Relaxed structures from a DFT study of these cases:
- tricarbonyl(trimethylenemethane)ruthenium adsorbed on a full inhibitor layer of butylphosphonic acid (bound by BuPO3H2 + OH* → PC4H10O3* + H2O; 3.4 per nm²) on amorphous TiO2 with 4.1 OH per nm²
- the reaction [C4H11O3P]* + Ru(tmm)(CO)3 → [C4H11O3P]Ru(tmm)(CO)2* + CO (Ru(tmm)(CO)3 = tricarbonyl(trimethylenemethane)ruthenium) at a full inhibitor layer of butylphosphonic acid (bound by BuPO3H2 + OH* → PC4H10O3* + H2O; 3.4 per nm²) on amorphous TiO2 with 4.1 OH per nm²
- the reaction Ru(tmm)(CO)3 → Ru(tmm)(CO)2* + CO (Ru(tmm)(CO)3 = tricarbonyl(trimethylenemethane)ruthenium) at a full inhibitor layer of butylphosphonic acid (bound by BuPO3H2 + OH* → PC4H10O3* + H2O; 3.4 per nm²) on amorphous TiO2 with 4.1 OH per nm²
- the reaction O-H* + Ru(tmm)(CO)3 → O-Ru(CO)3(tmm·H)* (Ru(tmm)(CO)3 = tricarbonyl(trimethylenemethane)ruthenium) at a full inhibitor layer of butylphosphonic acid (bound by BuPO3H2 + OH* → PC4H10O3* + H2O; 3.4 per nm²) on amorphous TiO2 with 4.1 OH per nm²
- tricarbonyl(trimethylenemethane)ruthenium adsorbed on a full inhibitor layer of butylphosphonic acid (bound by BuPO3H2 + OH* → PC4H10O3* + H2O; 3.4 per nm²), less one molecule per cell, on amorphous TiO2 with 4.1 OH per nm²
- the reaction [C4H10O3P]* + Ru(tmm)(CO)3 → [C4H10O3P]Ru(tmm)(CO)2* + CO (Ru(tmm)(CO)3 = tricarbonyl(trimethylenemethane)ruthenium) at a full inhibitor layer of butylphosphonic acid (bound by BuPO3H2 + OH* → PC4H10O3* + H2O; 3.4 per nm²), less one molecule per cell, on amorphous TiO2 with 4.1 OH per nm²
- the reaction O-H* + Ru(tmm)(CO)3 → O-Ru(CO)3(tmm·H)* (Ru(tmm)(CO)3 = tricarbonyl(trimethylenemethane)ruthenium) at a full inhibitor layer of butylphosphonic acid (bound by BuPO3H2 + OH* → PC4H10O3* + H2O; 3.4 per nm²), less one molecule per cell, on amorphous TiO2 with 4.1 OH per nm²
- the reaction Ru(tmm)(CO)3 → Ru(tmm)(CO)2* + CO (Ru(tmm)(CO)3 = tricarbonyl(trimethylenemethane)ruthenium) at a full inhibitor layer of butylphosphonic acid (bound by BuPO3H2 + OH* → PC4H10O3* + H2O; 3.4 per nm²), less one molecule per cell, on amorphous TiO2 with 4.1 OH per nm²

They can include metastable forms and reference structures, such as a clean host or a free molecule. Learned potentials proposed many of the starting structures, and made any amorphous part.

A slab (C27H57O88P5RuTi36), relaxed in r2SCAN+rVV10 with the first 47 atoms held:
214
Lattice="13 0 0 -6.5 11.2583 0 0 0 32.5" pbc="T T F"
O 7.145 3.862 6
O -3.152 5.491 6.403
O 4.19 3.112 6.476
O 3.922 0.177 6.751
Ti 8.773 4.061 6.781
O -2.293 8.465 6.923
O 9.6 2.466 7.042
Ti 5.65 3.967 7.07
Ti -2.344 6.75 7.476
Ti 3.905 1.723 7.724
O 5.365 5.664 7.66
Ti -2.189 10.043 7.885
O -0.652 6.258 7.987
Ti 9.406 1.253 8.396
O 8.118 4.448 8.43
O 4.618 8.38 8.356
O 4.009 11.092 8.418
O 5.609 2.754 8.466
O 7.615 0.843 8.588
O 2.293 1.978 8.579
O -0.467 9.516 8.633
O -3.709 9.711 8.83
Ti 5.281 6.845 9.042
O 4.681 0.531 9.054
O -3.212 6.684 9.059
O 7.301 7.459 9.077
O 1.489 4.777 9.332
O 6.505 10.214 9.358
Ti 4.756 9.804 9.48
Ti 6.247 1.338 9.596
Ti 8.244 5.801 9.605
Ti 0.101 5.889 9.558
Ti -5.105 9.102 9.731
O 9.809 2.031 9.945
O 3.756 6.204 9.909
Ti 1.299 1.832 10.098
Ti 0.307 9.35 10.187
O 2.165 9.78 10.227
O -0.526 1.768 10.281
O 6.402 5.481 10.282
O 0.693 7.411 10.531
Ti 2.87 4.807 10.566
O -1.097 5.112 10.661
O 4.293 3.589 10.766
O 5.373 8.192 10.752
O -0.17 11.157 10.923
O 1.778 0.325 10.963
O 6.792 2.572 11.104
O 8.885 5.009 11.139
Ti 10.99 1.417 11.199
O 1.817 3.085 11.342
O -1.354 8.969 11.345
O 4.369 10.722 11.259
Ti 5.822 4.254 11.434
O -4.446 8.813 11.447
Ti -2.46 4.943 11.815
Ti 2.661 10.122 11.914
O 10.707 3.056 12.132
O 2.002 5.539 12.105
O 8.806 0.702 12.195
O 4.726 5.646 12.303
Ti 1.533 7.31 12.275
O 3.133 8.192 12.345
Ti -2.885 8.578 12.284
Ti 5.091 7.583 12.406
O 0.944 9.321 12.418
O -2.535 6.767 12.464
Ti 2.202 0.095 12.746
Ti 7.481 1.817 12.702
Ti -0.699 10.356 12.734
O -2.665 10.514 12.844
O 6.832 7.136 12.947
O 11.919 1.175 13.106
Ti 1.962 3.395 13.214
O 6.25 0.745 13.423
O 6.324 3.987 13.358
O 5.463 9.151 13.458
O 2.316 1.66 13.591
O -2.106 4.8 13.743
O -5.501 10.448 13.728
Ti -1.369 3.032 13.815
O 0.423 6.842 13.769
O 0.345 3.689 13.906
H 0.329 5.888 13.944
O -3.771 8.213 14.026
Ti 7.351 8.508 13.977
O 8.395 2.623 14.139
Ti 4.799 5.063 14.109
Ti 5.28 10.887 14.112
O 3.29 4.112 14.23
O -0.884 9.223 14.243
Ti -2.992 6.426 14.365
O 4.386 6.851 14.435
O 3.478 10.771 14.405
O 8.559 5.475 14.945
Ti 7.367 4.117 15.127
H 4.617 0.259 15.301
O 10.903 2.496 15.332
O 1.589 8.722 15.292
Ti -0.185 8.002 15.369
O -1.779 6.97 15.506
O 5.944 5.271 15.615
O 6.8 8.058 15.648
Ti 9.2 1.912 15.749
O 6.041 2.648 15.7
O 7.623 0.655 15.945
O 5.811 11.203 15.871
H 2.036 0.137 16.022
Ti 5.233 7.278 16.031
Ti 2.753 9.821 16.003
O 4.162 8.77 16.309
C 4.881 0.322 16.36
P 6.319 1.352 16.431
O 0.627 6.086 16.477
H -3.181 9.331 16.454
O 8.454 3.256 16.575
H -2.17 4.848 16.63
H -1.35 10.575 16.682
H 2.226 6.128 16.829
O 10.099 0.484 16.916
H 3.474 1.896 16.85
O 0.597 3.627 17.034
O 3.226 6.09 16.978
C -4.038 11.256 17.02
P 11.651 0.407 17.226
C 3.704 0.875 17.172
O -0.336 8.7 17.161
H 0.01 2.796 17.275
H -4.693 9.207 17.334
C -3.765 9.777 17.264
P 0.064 5.022 17.412
C -1.711 4.936 17.615
H 8.692 6.113 17.596
H 1.706 0.362 17.724
O -0.783 1.694 17.731
O 1.876 9.797 17.755
O 5.36 6.699 17.893
O 6.496 1.658 17.989
H -2.083 7.036 18.01
H 7.192 2.322 18.117
H 4.445 3.823 18.15
H -1.877 3.972 18.108
H 3.986 0.929 18.23
H -3.208 9.626 18.194
H 6.297 9.82 18.15
P 4.015 6.126 18.348
P 0.655 9.045 18.303
C -2.327 6.064 18.446
H 4.572 9.668 18.404
C 5.402 10.373 18.456
C 9.157 5.925 18.57
H 8.913 4.887 18.827
O 0.662 5.371 18.85
H 0.745 6.402 18.942
H -0.845 10.771 18.933
C 4.223 4.486 18.992
O 1.1 7.78 19.042
H 2.411 7.439 19.25
H 3.258 4.181 19.416
H -1.886 6.035 19.447
O 3.378 7.03 19.403
H -4.149 7.903 19.408
H 6.306 4.542 19.537
C -0.225 10.061 19.482
H 7.49 6.811 19.642
C 8.579 6.866 19.619
H 1.129 2.254 19.736
H -1.289 2.795 19.794
H -0.089 0.33 19.922
H 7.77 0.283 19.929
C 5.564 10.901 19.878
C 5.34 4.437 20.044
H -0.898 9.373 20.006
H 11.183 0.229 20.166
H 5.295 2.289 20.19
H 6.612 9.149 20.539
C 0.67 10.808 20.475
H 8.958 6.622 20.615
H 5.255 5.291 20.725
H 2.352 9.473 20.685
C -3.733 10.806 20.656
C 1.197 2.586 20.768
C -1.162 3.159 20.807
C 5.312 3.152 20.863
H 4.896 9.117 20.889
C 5.776 9.771 20.878
H 6.511 0.12 21.139
Ru 0.488 4.694 21.052
H 7.443 3.018 21.25
H 2.112 2.349 21.296
C 1.585 9.929 21.32
O -2.88 11.115 21.325
H 4.38 3.124 21.437
H 10.937 3.392 21.363
C -0.004 2.748 21.524
C -0.529 6.18 21.606
C 2.108 5.403 21.686
H 1.01 9.101 21.748
C 6.503 3.061 21.807
H 9.333 0.301 22.022
O -1.149 7.059 22.021
O 3.069 5.734 22.23
C 6.061 10.298 22.277
H -6.028 10.902 22.287
H 6.451 2.171 22.436
C 2.255 10.725 22.43
H 6.546 3.933 22.464
H 5.248 10.937 22.63
C 0.189 3.447 22.773
H 6.186 9.486 22.995
H 2.934 10.102 23.013
H 1.512 11.143 23.114
H 1.089 3.248 23.344
H -0.685 3.695 23.363

A slab (C26H57O87P5RuTi36), relaxed in r2SCAN+rVV10 with the first 47 atoms held:
212
Lattice="13 0 0 -6.5 11.2583 0 0 0 32.5" pbc="T T F"
O 7.145 3.862 6
O -3.152 5.491 6.403
O 4.19 3.112 6.476
O 3.922 0.177 6.751
Ti 8.773 4.061 6.781
O -2.293 8.465 6.923
O 9.6 2.466 7.042
Ti 5.65 3.967 7.07
Ti -2.344 6.75 7.476
Ti 3.905 1.723 7.724
O 5.365 5.664 7.66
Ti -2.189 10.043 7.885
O -0.652 6.258 7.987
Ti 9.406 1.253 8.396
O 8.118 4.448 8.43
O 4.618 8.38 8.356
O 4.009 11.092 8.418
O 5.609 2.754 8.466
O 7.615 0.843 8.588
O 2.293 1.978 8.579
O -0.467 9.516 8.633
O -3.709 9.711 8.83
Ti 5.281 6.845 9.042
O 4.681 0.531 9.054
O -3.212 6.684 9.059
O 7.301 7.459 9.077
O 1.489 4.777 9.332
O 6.505 10.214 9.358
Ti 4.756 9.804 9.48
Ti 6.247 1.338 9.596
Ti 8.244 5.801 9.605
Ti 0.101 5.889 9.558
Ti -5.105 9.102 9.731
O 9.809 2.031 9.945
O 3.756 6.204 9.909
Ti 1.299 1.832 10.098
Ti 0.307 9.35 10.187
O 2.165 9.78 10.227
O -0.526 1.768 10.281
O 6.402 5.481 10.282
O 0.693 7.411 10.531
Ti 2.87 4.807 10.566
O -1.097 5.112 10.661
O 4.293 3.589 10.766
O 5.373 8.192 10.752
O -0.17 11.157 10.923
O 1.778 0.325 10.963
O 6.792 2.572 11.103
O 8.885 5.011 11.139
Ti 10.99 1.417 11.199
O 1.817 3.084 11.342
O -1.355 8.969 11.347
O 4.371 10.722 11.26
Ti 5.822 4.254 11.434
O -4.446 8.81 11.448
Ti -2.46 4.945 11.816
Ti 2.663 10.12 11.916
O 10.705 3.058 12.131
O 1.999 5.538 12.105
O 8.805 0.702 12.191
O 4.722 5.642 12.302
Ti 1.53 7.309 12.277
O 3.133 8.188 12.344
Ti -2.886 8.578 12.286
Ti 5.091 7.578 12.404
O 0.945 9.32 12.419
O -2.537 6.768 12.468
Ti 2.202 0.096 12.745
Ti 7.479 1.813 12.698
Ti -0.699 10.354 12.734
O -2.666 10.513 12.846
O 6.834 7.129 12.949
O 11.918 1.178 13.1
Ti 1.959 3.395 13.214
O 6.248 0.743 13.421
O 6.323 3.989 13.357
O 5.467 9.142 13.454
O 2.312 1.66 13.591
O -2.108 4.801 13.745
O -5.506 10.445 13.717
Ti -1.373 3.033 13.814
O 0.413 6.842 13.767
O 0.342 3.689 13.906
H 0.32 5.888 13.942
O -3.769 8.216 14.031
Ti 7.351 8.503 13.974
O 8.392 2.622 14.134
Ti 4.796 5.061 14.109
Ti 5.283 10.883 14.096
O 3.286 4.111 14.232
O -0.882 9.225 14.247
Ti -2.992 6.428 14.37
O 4.389 6.848 14.433
O 3.479 10.75 14.377
O 8.558 5.475 14.945
Ti 7.364 4.116 15.124
H 4.647 0.164 15.319
O 10.896 2.495 15.329
O 1.59 8.706 15.285
Ti -0.187 8.002 15.373
O -1.779 6.968 15.514
O 5.943 5.269 15.617
Ti 9.191 1.911 15.742
O 6.034 2.64 15.685
O 6.806 8.06 15.651
O 7.617 0.65 15.941
H -4.352 11.207 15.947
O 5.81 11.208 15.852
Ti 5.24 7.273 16.028
Ti 2.759 9.808 15.986
O 4.17 8.767 16.3
C 4.874 0.318 16.376
P 6.313 1.349 16.425
O 0.639 6.068 16.47
H 3.458 1.929 16.636
O 8.445 3.254 16.571
H -2.149 4.839 16.621
H 2.244 6.12 16.826
H -1.378 10.6 16.792
O 10.091 0.473 16.887
C 2.435 0.068 16.997
O 0.616 3.602 17.022
O 3.243 6.085 16.975
C 3.673 0.955 17.087
H -3.13 9.356 17.143
P 11.642 0.395 17.208
O -0.331 8.699 17.173
H 0.022 2.783 17.264
P 0.084 5 17.403
H 1.606 0.601 17.473
C -1.689 4.906 17.607
H 8.704 6.023 17.64
H -4.817 9.387 17.614
C -3.89 9.96 17.647
O -0.797 1.677 17.731
O 1.896 9.774 17.74
O 5.371 6.704 17.894
O 6.491 1.668 17.979
H -2.079 6.995 18.034
H 5.994 9.57 17.961
H 3.918 1.135 18.14
H 7.18 2.342 18.1
H 4.481 3.817 18.124
H -1.854 3.931 18.079
P 4.032 6.115 18.347
P 0.675 9.033 18.306
C 5.362 10.332 18.42
C -2.303 6.014 18.462
C 9.187 5.851 18.608
H 4.388 9.863 18.58
H -3.593 10.063 18.697
O 0.687 5.343 18.84
H 8.965 4.81 18.877
H 0.762 6.371 18.94
C 4.259 4.471 18.974
O 1.113 7.762 19.039
H -0.809 10.767 18.979
H 2.42 7.416 19.253
H 3.301 4.153 19.403
O 3.385 7 19.41
H -4.14 7.828 19.43
H 6.347 4.527 19.5
H -1.846 5.98 19.455
C -0.144 10.08 19.506
H -6.039 11.184 19.592
H 1.059 2.192 19.662
H 7.525 6.713 19.705
C 8.612 6.79 19.659
C 5.955 10.785 19.75
H 7.881 0.316 19.756
H -1.332 2.805 19.786
C 5.386 4.429 20.017
H -0.77 9.412 20.109
H 11.869 0.35 20.167
H 5.356 2.283 20.192
H 6.58 8.807 20.313
C 0.828 10.874 20.389
H 2.48 9.492 20.519
H 9.016 6.565 20.649
C 1.169 2.5 20.697
H 5.308 5.29 20.689
C 6.01 9.635 20.748
C -1.169 3.148 20.802
C 5.363 3.156 20.854
H 4.997 9.25 20.913
Ru 0.535 4.626 21.036
H 6.729 0.222 21.074
H 2.086 2.209 21.195
H 7.495 3.044 21.249
C 1.818 10.041 21.196
H 4.429 3.13 21.424
H 10.952 3.401 21.383
H 9.722 0.402 21.544
C -0.007 2.686 21.484
C -0.435 6.13 21.624
C 2.18 5.281 21.66
C 6.552 3.09 21.802
H 1.28 9.286 21.778
H -5.341 10.402 21.927
O -1.027 7.022 22.054
C 6.632 10.058 22.071
C 2.661 10.915 22.116
O 3.152 5.578 22.205
H 6.505 2.213 22.449
H 6.586 3.974 22.443
H 6.073 10.883 22.52
C 0.236 3.357 22.74
H 3.38 10.322 22.683
H 8.534 0.196 22.831
H 6.651 9.235 22.787
H 1.143 3.121 23.284
H -0.616 3.621 23.356

A slab (C23H48O86P4RuTi36), relaxed in r2SCAN+rVV10 with the first 47 atoms held:
198
Lattice="13 0 0 -6.5 11.2583 0 0 0 32.5" pbc="T T F"
O 7.145 3.862 6
O -3.152 5.491 6.403
O 4.19 3.112 6.476
O 3.922 0.177 6.751
Ti 8.773 4.061 6.781
O -2.293 8.465 6.923
O 9.6 2.466 7.042
Ti 5.65 3.967 7.07
Ti -2.344 6.75 7.476
Ti 3.905 1.723 7.724
O 5.365 5.664 7.66
Ti -2.189 10.043 7.885
O -0.652 6.258 7.987
Ti 9.406 1.253 8.396
O 8.118 4.448 8.43
O 4.618 8.38 8.356
O 4.009 11.092 8.418
O 5.609 2.754 8.466
O 7.615 0.843 8.588
O 2.293 1.978 8.579
O -0.467 9.516 8.633
O -3.709 9.711 8.83
Ti 5.281 6.845 9.042
O 4.681 0.531 9.054
O -3.212 6.684 9.059
O 7.301 7.459 9.077
O 1.489 4.777 9.332
O 6.505 10.214 9.358
Ti 4.756 9.804 9.48
Ti 6.247 1.338 9.596
Ti 8.244 5.801 9.605
Ti 0.101 5.889 9.558
Ti -5.105 9.102 9.731
O 9.809 2.031 9.945
O 3.756 6.204 9.909
Ti 1.299 1.832 10.098
Ti 0.307 9.35 10.187
O 2.165 9.78 10.227
O -0.526 1.768 10.281
O 6.402 5.481 10.282
O 0.693 7.411 10.531
Ti 2.87 4.807 10.566
O -1.097 5.112 10.661
O 4.293 3.589 10.766
O 5.373 8.192 10.752
O -0.17 11.157 10.923
O 1.778 0.325 10.963
O 6.78 2.573 11.094
O 8.883 5.025 11.15
Ti 10.99 1.418 11.197
O 1.827 3.086 11.324
O -1.359 8.972 11.346
O 4.384 10.727 11.256
Ti 5.803 4.261 11.44
O -4.469 8.796 11.448
Ti -2.46 4.953 11.813
Ti 2.69 10.099 11.942
O 10.671 3.061 12.143
O 1.979 5.529 12.1
O 8.803 0.691 12.172
O 4.693 5.615 12.308
Ti 1.52 7.306 12.288
O 3.137 8.156 12.343
Ti -2.904 8.586 12.274
Ti 5.109 7.541 12.393
O 0.95 9.321 12.42
O -2.508 6.782 12.461
Ti 7.457 1.769 12.653
Ti -0.717 10.33 12.734
Ti 2.184 0.09 12.755
O -2.681 10.511 12.829
O 6.848 7.051 12.953
O 11.916 1.196 13.091
Ti 1.92 3.401 13.189
O 6.251 3.939 13.371
O 5.538 9.088 13.406
O 6.267 0.702 13.486
O 2.276 1.665 13.578
O -2.12 4.82 13.743
O -5.515 10.424 13.731
Ti -1.434 3.032 13.824
O 0.289 3.681 13.822
O 0.406 6.844 13.788
H 0.248 5.891 13.911
O -3.761 8.218 14.018
Ti 7.332 8.435 13.99
Ti 5.351 10.862 14.025
O 8.296 2.605 14.1
Ti 4.756 5.043 14.136
O 3.552 10.583 14.144
O 3.237 4.112 14.237
O -0.887 9.235 14.241
Ti -2.957 6.462 14.354
O 4.458 6.851 14.428
O 8.553 5.547 14.93
H 7.164 0.291 15.012
Ti 7.409 4.198 15.036
O 1.604 8.683 15.222
O 10.691 2.546 15.292
Ti -0.198 8.035 15.417
O -1.776 6.992 15.531
O 7.942 0.288 15.603
H 4.32 1.85 15.62
Ti 9.032 1.89 15.743
O 5.881 5.01 15.661
O 6.776 7.987 15.655
O 12.287 0.061 15.774
Ti 2.696 9.898 15.82
Ti 5.106 7.4 16.077
O 4.215 8.92 16.231
H 5.053 0.505 16.495
O 8.071 3.181 16.497
C 4.765 1.558 16.576
O 0.159 3.878 16.608
H 2.231 6.184 16.563
O 0.567 6.331 16.628
H 5.682 2.137 16.723
O 3.222 6.048 16.654
O 10.074 0.514 16.834
H 2.915 3.527 16.83
H -0.279 3.007 16.994
H -2.403 5.127 17.002
P 11.625 0.538 17.121
O -0.34 8.94 17.112
P -0.058 5.177 17.419
H 7.31 9.768 17.505
H 2.907 1.126 17.554
O -0.863 1.86 17.59
C 3.772 1.776 17.713
O 1.997 9.736 17.664
C 3.263 3.213 17.818
H 5.261 4.096 17.795
H 8.383 5.283 17.755
H 8.263 7.042 17.82
C -1.779 5.231 17.89
O 5.084 6.792 17.945
P 3.831 5.915 18.137
H 7.404 1.015 18.161
H -2.214 7.319 18.17
P 0.646 9.338 18.234
H 1.053 0.049 18.307
C 4.318 4.201 18.337
H 4.951 9.678 18.279
C 8.296 6.135 18.431
C -5.964 10.345 18.394
C 5.523 10.597 18.393
H 2.395 3.237 18.477
H -1.88 4.29 18.452
H 4.211 1.475 18.673
H -1.109 10.818 18.74
O 0.639 5.045 18.819
C -2.192 6.407 18.774
H 7.334 6.048 18.938
H -3.472 9.249 18.862
H 9.419 2.333 18.981
H 1.49 5.551 18.974
C 7.173 0.722 19.189
O 2.824 6.372 19.153
H 1.663 7.616 19.153
C -0.12 10.666 19.176
O 0.846 8.172 19.257
H 5.214 11.072 19.331
H 4.522 4.038 19.401
C -3.554 6.176 19.425
H -1.437 6.553 19.549
H 6.516 1.505 19.585
H 7.203 8.592 19.639
C -5.46 9.633 19.645
H 2.616 11.163 19.614
H 0.641 2.789 19.727
C -3.941 9.709 19.737
H -3.615 10.753 19.777
C 8.457 0.681 20.011
C 9.178 2.023 20.001
H 9.48 5.241 19.993
H 0.617 1.023 20.226
H -3.728 6.967 20.158
H -0.269 10.294 20.193
H 8.558 2.808 20.443
C 0.899 2.039 20.462
H 7.092 10.092 20.535
H 10.115 1.981 20.561
H -3.557 9.205 20.626
H 8.22 0.394 21.042
H 2.014 4.404 21.032
C 2.011 2.252 21.336
C 2.22 3.609 21.737
O -1.541 4.895 21.77
C -0.841 4.044 22.079
H 1.899 0.251 22.17
C 2.149 1.283 22.381
Ru 0.365 2.633 22.547
H 2.967 3.821 22.493
C 12.044 1.275 22.795
O 11.266 0.44 22.883
H 2.895 1.445 23.149
C 0.59 3.119 24.387
O 0.753 3.408 25.482

A slab (C23H48O86P4RuTi36), relaxed in r2SCAN+rVV10 with the first 47 atoms held:
198
Lattice="13 0 0 -6.5 11.2583 0 0 0 32.5" pbc="T T F"
O 7.145 3.862 6
O -3.152 5.491 6.403
O 4.19 3.112 6.476
O 3.922 0.177 6.751
Ti 8.773 4.061 6.781
O -2.293 8.465 6.923
O 9.6 2.466 7.042
Ti 5.65 3.967 7.07
Ti -2.344 6.75 7.476
Ti 3.905 1.723 7.724
O 5.365 5.664 7.66
Ti -2.189 10.043 7.885
O -0.652 6.258 7.987
Ti 9.406 1.253 8.396
O 8.118 4.448 8.43
O 4.618 8.38 8.356
O 4.009 11.092 8.418
O 5.609 2.754 8.466
O 7.615 0.843 8.588
O 2.293 1.978 8.579
O -0.467 9.516 8.633
O -3.709 9.711 8.83
Ti 5.281 6.845 9.042
O 4.681 0.531 9.054
O -3.212 6.684 9.059
O 7.301 7.459 9.077
O 1.489 4.777 9.332
O 6.505 10.214 9.358
Ti 4.756 9.804 9.48
Ti 6.247 1.338 9.596
Ti 8.244 5.801 9.605
Ti 0.101 5.889 9.558
Ti -5.105 9.102 9.731
O 9.809 2.031 9.945
O 3.756 6.204 9.909
Ti 1.299 1.832 10.098
Ti 0.307 9.35 10.187
O 2.165 9.78 10.227
O -0.526 1.768 10.281
O 6.402 5.481 10.282
O 0.693 7.411 10.531
Ti 2.87 4.807 10.566
O -1.097 5.112 10.661
O 4.293 3.589 10.766
O 5.373 8.192 10.752
O -0.17 11.157 10.923
O 1.778 0.325 10.963
O 6.78 2.573 11.094
O 8.883 5.025 11.149
Ti 10.99 1.417 11.197
O 1.829 3.086 11.322
O -1.36 8.972 11.348
O 4.384 10.727 11.255
Ti 5.803 4.262 11.44
O -4.468 8.798 11.448
Ti -2.46 4.954 11.813
Ti 2.691 10.098 11.941
O 10.671 3.061 12.143
O 1.98 5.53 12.099
O 8.806 0.689 12.175
O 4.695 5.62 12.307
Ti 1.521 7.307 12.287
O 3.138 8.157 12.345
Ti -2.906 8.586 12.276
Ti 5.112 7.545 12.396
O 0.951 9.32 12.42
O -2.511 6.782 12.462
Ti 7.458 1.767 12.652
Ti -0.718 10.328 12.735
Ti 2.182 0.089 12.756
O -2.683 10.511 12.832
O 6.849 7.055 12.958
O 11.914 1.195 13.094
Ti 1.92 3.401 13.186
O 6.251 3.943 13.37
O 5.538 9.092 13.411
O 6.268 0.701 13.485
O 2.274 1.665 13.577
O -2.128 4.818 13.745
O -5.513 10.426 13.74
Ti -1.436 3.033 13.825
O 0.286 3.686 13.807
O 0.406 6.843 13.785
H 0.252 5.889 13.908
O -3.764 8.219 14.02
Ti 7.329 8.437 14
Ti 5.35 10.866 14.035
O 8.293 2.604 14.1
Ti 4.756 5.046 14.134
O 3.237 4.115 14.23
O -0.885 9.234 14.241
O 3.554 10.584 14.159
Ti -2.963 6.461 14.355
O 4.462 6.854 14.431
O 8.55 5.549 14.942
H 7.164 0.286 15.011
Ti 7.406 4.197 15.038
O 1.605 8.68 15.23
O 10.687 2.54 15.291
Ti -0.198 8.03 15.415
H 4.353 1.823 15.53
O -1.78 6.993 15.528
O 7.939 0.284 15.606
Ti 9.029 1.886 15.742
O 5.877 5.003 15.662
O 6.772 7.984 15.664
O 12.284 0.071 15.785
Ti 2.695 9.895 15.832
Ti 5.1 7.397 16.087
O 4.214 8.919 16.25
H 5.066 0.489 16.439
C 4.77 1.541 16.501
O 8.068 3.177 16.496
O 0.13 3.873 16.571
O 3.212 6.056 16.642
H 2.221 6.186 16.551
O 0.559 6.323 16.618
H 5.677 2.127 16.674
H 2.961 3.538 16.701
O 10.069 0.515 16.845
H -0.297 3.003 16.975
H -2.421 5.142 16.992
P 11.619 0.546 17.132
O -0.343 8.927 17.112
H 2.875 1.12 17.407
P -0.069 5.163 17.4
H 7.299 9.763 17.499
C 3.74 1.762 17.603
O -0.875 1.872 17.6
C 3.242 3.203 17.703
O 1.986 9.739 17.675
H 5.248 4.065 17.806
C -1.791 5.222 17.876
H 8.37 5.168 17.896
O 5.078 6.759 17.945
H 8.215 6.927 17.926
H 7.296 0.998 18.115
P 3.815 5.892 18.125
H -2.251 7.298 18.188
P 0.637 9.322 18.239
H 1.059 0.065 18.256
H 2.335 3.23 18.307
C 4.279 4.167 18.301
H 4.958 9.694 18.31
H -1.895 4.27 18.417
C -5.954 10.363 18.379
C 5.533 10.614 18.406
H 4.144 1.447 18.574
C 8.293 6.035 18.556
O 0.623 5.003 18.795
C -2.188 6.384 18.786
H -3.517 9.131 18.765
H -1.156 10.737 18.776
H 9.263 2.433 18.9
H 1.475 5.495 18.978
H 7.356 5.942 19.107
O 2.81 6.344 19.144
H 1.654 7.585 19.141
C 7.087 0.723 19.153
C -0.149 10.635 19.186
O 0.843 8.15 19.253
H 5.246 11.099 19.347
H 4.423 3.974 19.369
H 6.403 1.489 19.535
C -3.515 6.128 19.498
H -1.401 6.544 19.527
H 9.071 0.009 19.573
C -5.425 9.687 19.637
C -3.902 9.658 19.642
H -3.498 10.675 19.612
H 7.174 8.67 19.708
C 9.029 2.136 19.926
C 8.378 0.759 19.963
H 1.919 1.258 19.992
H 0.379 2.256 19.971
H 9.57 5.203 20.08
H -3.682 6.929 20.222
H -0.252 10.276 20.214
H 8.363 2.897 20.34
C 1.329 2.044 20.447
H 9.957 2.154 20.5
H -3.503 9.173 20.534
H -5.787 10.229 20.517
H 8.163 0.48 21.001
C 2.018 3.095 21.13
H 3.815 1.905 21.386
H 0.223 4.27 21.412
C 3.203 2.687 21.822
C 1.182 4.009 21.84
H 3.718 3.404 22.45
H 1.645 4.757 22.472
Ru 1.277 1.928 22.685
C -0.606 1.628 22.826
C 1.82 0.106 22.895
O 11.263 1.456 22.861
O -4.326 10.282 23.006
C 1.58 2.449 24.502
O 1.769 2.795 25.575
